Relaxed structures: amorphous Fe64B23Si13

A learned potential made each cell by melting and quenching, and DFT then relaxed it at 0 K.

A cell of the glass, with its volume free (B22Fe62Si13), relaxed in r2SCAN:
97
Lattice="9.9873 0 0 0 9.9873 0 0 0 9.9873" pbc="T T T"
Fe 3.086 8.435 0.139
Si 2.599 3.379 0.196
B 9.285 1.076 0.408
Fe 1.421 0.799 0.497
Fe 9.187 3.161 0.583
Fe 1.231 5.143 0.774
Fe 6.247 5.687 0.837
Fe 5.211 9.428 0.771
Fe 5.973 2.016 0.942
B 1.826 7.004 1.024
Fe 4.731 3.847 1.116
Fe 7.475 0.265 1.207
Fe 7.365 7.728 1.183
Fe 9.767 7.009 1.442
B 5.275 7.526 1.409
Fe 3.744 6.162 1.527
Fe 9.678 9.368 1.622
B 3.282 9.954 1.589
B 9.513 4.854 1.901
Fe 3.276 1.985 1.954
Fe 7.438 3.883 2.081
Fe 1.119 3.273 2.156
Fe 1.797 8.595 2.293
B 1.376 0.717 2.519
B 6.154 8.759 2.518
B 7.039 1.824 2.642
Fe 9.229 1.554 2.67
B 5.482 4.844 2.759
Fe 5.093 0.564 2.904
Fe 4.048 8.331 2.928
Fe 3.234 4.226 3.1
Fe 1.318 5.956 3.07
Fe 6.031 6.721 3.248
Fe 8.525 6.089 3.346
B 0.109 7.856 3.291
Fe 5.366 2.91 3.394
Fe 8.108 8.66 3.446
B 3.557 6.383 3.604
Fe 9.435 3.782 3.831
B 3.635 1.793 3.891
Fe 1.549 1.982 4.079
B 1.506 4.064 4.281
Fe 0.36 9.786 4.292
Fe 7.47 1.514 4.638
Fe 7.102 4.316 4.572
Fe 1.905 7.74 4.721
Fe 6.067 9.039 4.657
Si 3.111 9.844 4.743
Fe 4.911 5.07 4.826
B 9.65 1.903 4.925
B 0.507 5.399 4.994
Fe 4.431 7.423 5.232
Fe 9.513 7.39 5.163
Fe 5.056 1.223 5.287
Fe 2.621 5.521 5.261
Si 7.121 6.767 5.349
Fe 3.241 3.052 5.444
B 5.438 3.2 5.4
B 8.588 3.155 5.743
Fe 8.752 5.204 6.038
Si 8.094 9.178 5.974
Fe 0.702 3.474 6.182
Fe 1.214 0.996 6.33
B 4.741 9.232 6.262
Si 0.623 8.658 6.75
Fe 8.812 1.352 6.759
Fe 6.786 3.199 6.88
Fe 1.06 6.269 6.949
Fe 3.552 0.618 7.004
Fe 6.394 0.535 7.138
Si 4.662 6.055 7.097
Fe 6.154 7.935 7.125
Si 2.794 4.5 7.288
Fe 3.068 7.908 7.294
Si 4.695 2.506 7.411
Fe 8.697 7.41 7.618
Fe 6.912 5.517 7.813
Fe 8.733 3.661 7.979
B 9.389 5.562 7.958
Fe 2.427 2.42 8.09
Si 1.984 9.863 8.441
Si 4.701 9.286 8.457
Si 0.249 2.006 8.587
Fe 0.926 4.377 8.651
Fe 9.456 9.698 8.715
Fe 4.678 4.464 8.816
Fe 7.818 1.577 9.006
Fe 7.132 9.061 8.995
Si 2.779 6.15 9.173
B 7.251 7.016 9.17
Fe 0.867 7.709 9.186
Fe 5.131 7.149 9.304
B 6.007 0.746 9.368
Si 6.886 3.714 9.543
Fe 3.814 1.177 9.71
B 8.812 7.861 9.725
Fe 8.641 5.549 9.892

A cell of the glass, with its volume free (B24Fe66Si13), relaxed in r2SCAN:
103
Lattice="10.1761 0 0 0 10.1761 0 0 0 10.1761" pbc="T T T"
Fe 7.062 7.817 0.194
Si 4.454 10.121 0.197
B 2.477 7.106 0.25
Fe 8.973 9.242 0.366
Fe 0.534 0.715 0.571
Fe 2.739 1.684 0.737
Fe 7.326 2.562 0.904
Fe 5.489 4.323 1.116
Fe 7.713 5.096 1.135
Fe 9.225 6.976 1.099
B 3.68 3.537 1.225
B 5.8 6.374 1.165
Fe 6.617 0.048 1.271
B 8.553 0.864 1.379
Fe 9.686 2.632 1.549
Fe 5.011 1.969 1.627
B 1.977 0.075 1.937
Si 9.92 4.883 1.883
Fe 1.472 6.32 1.959
Fe 2.902 8.316 2.012
Fe 1.874 3.809 2.139
B 1.262 1.721 2.25
B 7.28 7.047 2.165
Fe 5.48 8.192 2.178
Fe 0.512 8.524 2.21
Fe 3.888 6.144 2.299
Fe 4.124 0.06 2.659
B 6.32 3.368 2.721
Fe 8.068 8.954 2.728
Fe 9.857 0.432 2.931
Fe 6.243 5.498 3.049
Fe 7.524 1.609 3.144
Fe 4.114 3.912 3.346
Fe 8.372 3.866 3.308
Fe 9.005 6.65 3.485
Fe 2.829 1.825 3.574
B 2.442 5.273 3.637
Si 5.156 1.815 3.985
Fe 6.145 9.835 4.038
Fe 1.802 9.876 3.979
Si 3.969 8.411 4.137
Fe 0.439 4.907 4.246
Fe 0.484 2.228 4.261
Fe 1.738 7.169 4.271
B 2.172 3.676 4.369
Fe 6.365 7.432 4.51
Fe 9.966 8.631 4.68
Fe 6.121 3.719 4.842
Si 7.733 5.348 4.947
Si 4.84 5.638 4.906
B 7.835 8.827 4.859
Fe 8.443 0.598 5.015
B 8.007 2.679 5.021
B 9.42 3.644 5.266
Fe 4.108 0.253 5.524
B 2.063 1.121 5.547
B 0.028 6.558 5.455
Fe 3.603 2.654 5.746
Fe 2.753 5.139 5.79
Fe 6.436 1.622 5.999
Fe 2.26 9.014 6.113
Fe 8.267 7.271 6.181
Fe 4.29 7.462 6.22
B 1.916 6.911 6.264
B 8.744 9.283 6.33
Fe 1.135 3.085 6.394
Fe 0.264 0.474 6.464
Fe 6.429 9.418 6.478
B 7.26 3.638 6.587
Fe 9.081 5.022 6.779
Fe 6.406 5.612 6.793
Fe 8.966 2.487 6.937
Si 5.17 3.647 7.128
Fe 0.271 7.896 7.091
B 8.05 0.567 7.265
Si 0.94 5.422 7.587
Fe 2.41 0.992 7.686
Si 4.811 1.179 7.734
Si 4.42 5.827 7.941
Si 6.329 7.615 7.987
Fe 4.15 9.097 8.04
Fe 2.851 4.006 8.063
B 7.466 4.481 8.141
B 2.027 9.004 8.085
Fe 2.552 7.042 8.242
Fe 8.472 8.845 8.25
Fe 6.836 2.326 8.336
Si 0.343 9.934 8.717
Fe 8.632 6.38 8.813
Fe 6.474 9.899 8.902
Si 0.886 2.647 8.978
Fe 8.743 1.32 9.404
Fe 9.005 3.871 9.41
Fe 6.183 5.73 9.389
Fe 4.629 3.008 9.475
Fe 0.562 7.631 9.549
B 6.789 3.876 9.661
Fe 1.072 5.154 9.946
B 5.944 1.431 9.969
B 2.497 3.587 10.112
Fe 4.522 7.669 10.074
Fe 2.314 9.268 10.08
Fe 3.58 5.372 10.164

A cell of the glass, with its volume free (B22Fe62Si13), relaxed in r2SCAN:
97
Lattice="9.9836 0 0 0 9.9836 0 0 0 9.9836" pbc="T T T"
Fe 4.423 7.219 0.05
Fe 6.525 3.554 0.112
Si 3.648 4.994 0.066
B 7.284 5.406 0.276
Si 0.769 1.34 0.574
B 8.576 8.423 0.569
Si 8.344 2.262 0.684
Fe 9.239 6.469 0.741
Fe 5.058 9.282 0.907
B 4.715 1.197 0.982
Fe 4.355 3.064 1.11
Fe 6.793 7.181 1.056
Si 1.075 5.086 1.214
Fe 0.702 8.967 1.154
B 7.226 9.151 1.464
Fe 2.861 0.607 1.648
Fe 6.533 1.077 1.819
Fe 5.459 5.356 1.818
Fe 0.174 3.172 1.86
Fe 8.904 0.329 1.98
Fe 8.009 4.656 2.016
Fe 3.112 8.282 2.132
B 5.06 7.472 2.193
Si 2.385 2.954 2.313
Si 6.164 3.221 2.64
Fe 1.079 7.078 2.645
Si 3.265 6.065 2.712
Fe 8.672 7.975 2.733
B 9.462 5.829 2.881
B 6.583 7.838 3.042
Fe 0.934 1.148 3.121
Fe 4.431 1.595 3.141
Fe 8.337 2.392 3.239
B 0.381 9.125 3.233
B 7.213 9.605 3.227
Fe 4.091 4.093 3.601
B 9.337 4.208 3.57
Fe 1.424 4.759 3.559
Fe 5.082 9.195 3.602
Si 2.837 9.946 3.918
B 0.404 2.893 4.1
Fe 7.688 6.253 4.095
Fe 5.071 6.614 4.28
Fe 8.824 0.277 4.488
Fe 6.592 1.316 4.477
Fe 2.629 7.609 4.6
Fe 2.604 2.412 4.681
Fe 6.528 4.234 4.705
B 0.935 9.89 4.729
B 4.92 2.688 4.904
Fe 0.097 8.07 5.003
Si 0.006 5.747 5.085
Fe 7.207 8.472 5.085
Si 2.891 5.428 5.333
Fe 8.586 3.139 5.539
Fe 4.393 0.75 5.622
B 7.974 5.207 5.898
Si 4.903 8.434 5.9
Fe 0.376 1.453 5.992
Fe 1.253 3.86 5.968
B 7.955 1.27 6.178
Fe 4.718 4.399 6.243
Fe 2.324 9.437 6.188
Fe 6.317 6.356 6.393
Fe 6.076 2.414 6.627
Fe 8.848 7.079 6.706
B 0.597 8.566 6.982
Fe 6.412 0.095 7.052
Fe 2.817 2.069 7.136
Fe 1.303 6.524 7.056
Fe 3.757 6.877 7.131
Fe 8.751 9.542 7.115
Fe 9.393 4.701 7.247
B 7.115 8.134 7.199
Fe 7.095 4.295 7.592
B 4.726 1.27 7.699
Fe 2.851 4.67 7.775
Si 0.594 2.798 8.018
B 5.584 7.563 8.036
B 2.101 8.238 7.96
Fe 8.271 2.13 8.104
Fe 4.135 9.275 8.061
Fe 1.155 0.389 8.289
Fe 4.618 3.226 8.558
B 1.002 4.841 8.6
B 9.8 6.133 8.637
Fe 7.718 6.706 8.713
Fe 5.601 5.554 8.84
Fe 0.054 8.151 8.939
Fe 6.755 8.889 9.193
Fe 6.104 1.296 9.304
Fe 3.407 1.225 9.393
Fe 8.761 0.231 9.514
Fe 9.101 4.265 9.646
Fe 1.859 6.619 9.601
Fe 2.008 3.293 9.82
Si 2.683 8.919 9.867

A cell of the glass, with its volume free (B24Fe66Si13), relaxed in r2SCAN:
103
Lattice="10.164 0 0 0 10.164 0 0 0 10.164" pbc="T T T"
Fe 9.177 7.919 0.011
Fe 6.966 8.932 0.091
Fe 2.288 0.036 0.189
B 0.688 1.327 0.25
B 5.459 3.021 0.161
B 4.109 1.792 0.299
Fe 9.222 4.943 0.257
B 6.107 6.038 0.363
B 0.577 6.482 0.423
B 2.708 4.576 0.6
Fe 9.237 0.118 0.776
Fe 6.78 1.466 0.753
Fe 2.135 2.63 0.988
Fe 4.913 10.129 1.019
Fe 4.605 4.751 1.129
Fe 2.59 6.572 1.213
Fe 9.385 2.537 1.257
Fe 7.044 4.16 1.335
Si 0.884 8.516 1.385
Fe 7.635 6.781 1.516
Fe 5.018 7.453 1.456
B 3.306 1.04 1.742
Fe 0.931 4.731 1.67
Fe 3.051 8.991 2.104
Fe 4.766 2.554 2.238
B 6.005 5.753 2.236
B 8.034 0.78 2.286
Fe 9.843 6.697 2.326
Fe 1.249 0.682 2.374
B 9.124 4.367 2.38
Fe 7.102 9.01 2.423
B 5.068 9.009 2.828
Fe 2.983 4.345 2.891
B 4.238 6.04 2.908
Si 6.065 0.837 2.959
B 9.461 1.294 3.014
B 2.73 2.219 2.997
Fe 7.777 2.739 3.148
Fe 9.407 9.179 3.1
Fe 0.624 3.007 3.374
Fe 1.893 6.542 3.42
B 8.214 7.487 3.429
B 0.03 5.112 3.656
Fe 7.941 5.428 3.742
Fe 6.049 7.138 3.744
Fe 3.716 0.51 3.794
Fe 5.465 4.386 3.752
Fe 3.8 7.857 4.043
Fe 1.478 9.047 4.152
B 1.896 1.429 4.319
Fe 7.911 0.43 4.489
Fe 5.629 9.491 4.714
Fe 0.036 0.921 4.833
Fe 5.723 1.973 4.904
Fe 9.979 6.97 4.862
Fe 3.275 2.909 5.052
Fe 1.617 4.821 5.121
Si 7.224 3.684 5.195
Fe 3.936 5.737 5.153
B 9.665 9.113 5.219
B 1.056 2.681 5.387
B 2.002 7.156 5.374
Fe 7.754 8.204 5.353
Fe 9.528 4.117 5.548
Si 6.273 5.989 5.744
Si 3.295 9.242 5.776
Fe 1.958 1.023 6.455
Fe 5.158 3.771 6.519
Si 6.714 0.233 6.563
Fe 4.456 0.853 6.645
B 10.066 2.07 6.582
Si 8.556 6.2 6.577
Fe 5.293 8.066 6.568
Fe 1.134 8.757 6.552
Fe 9.104 0.111 6.864
Fe 8.015 2.255 6.921
Fe 0.925 6.044 7.06
B 3.46 2.556 7.249
Si 3.107 4.757 7.243
Fe 3.102 7.166 7.158
Fe 1.39 3.321 7.305
Fe 7.282 4.507 7.335
B 4.909 5.938 7.362
Fe 9.527 7.892 7.656
Fe 7.367 8.586 7.921
Si 9.491 4.252 8.062
Fe 2.981 9.55 8.085
Fe 5.704 2.11 8.255
Fe 9.869 2.003 8.731
Si 5.341 9.813 8.656
Si 2.16 1.655 8.778
Si 7.957 0.619 8.946
Fe 5.477 7.34 8.876
Fe 0.394 9.846 8.88
Fe 5.707 4.691 9.047
B 9.987 6.342 8.957
Fe 7.712 6.253 9.092
Fe 1.512 7.668 9.096
Fe 3.621 3.425 9.214
Fe 7.686 3.161 9.344
Fe 1.354 4.911 9.282
Fe 3.597 5.979 9.288
Si 3.629 8.315 9.976
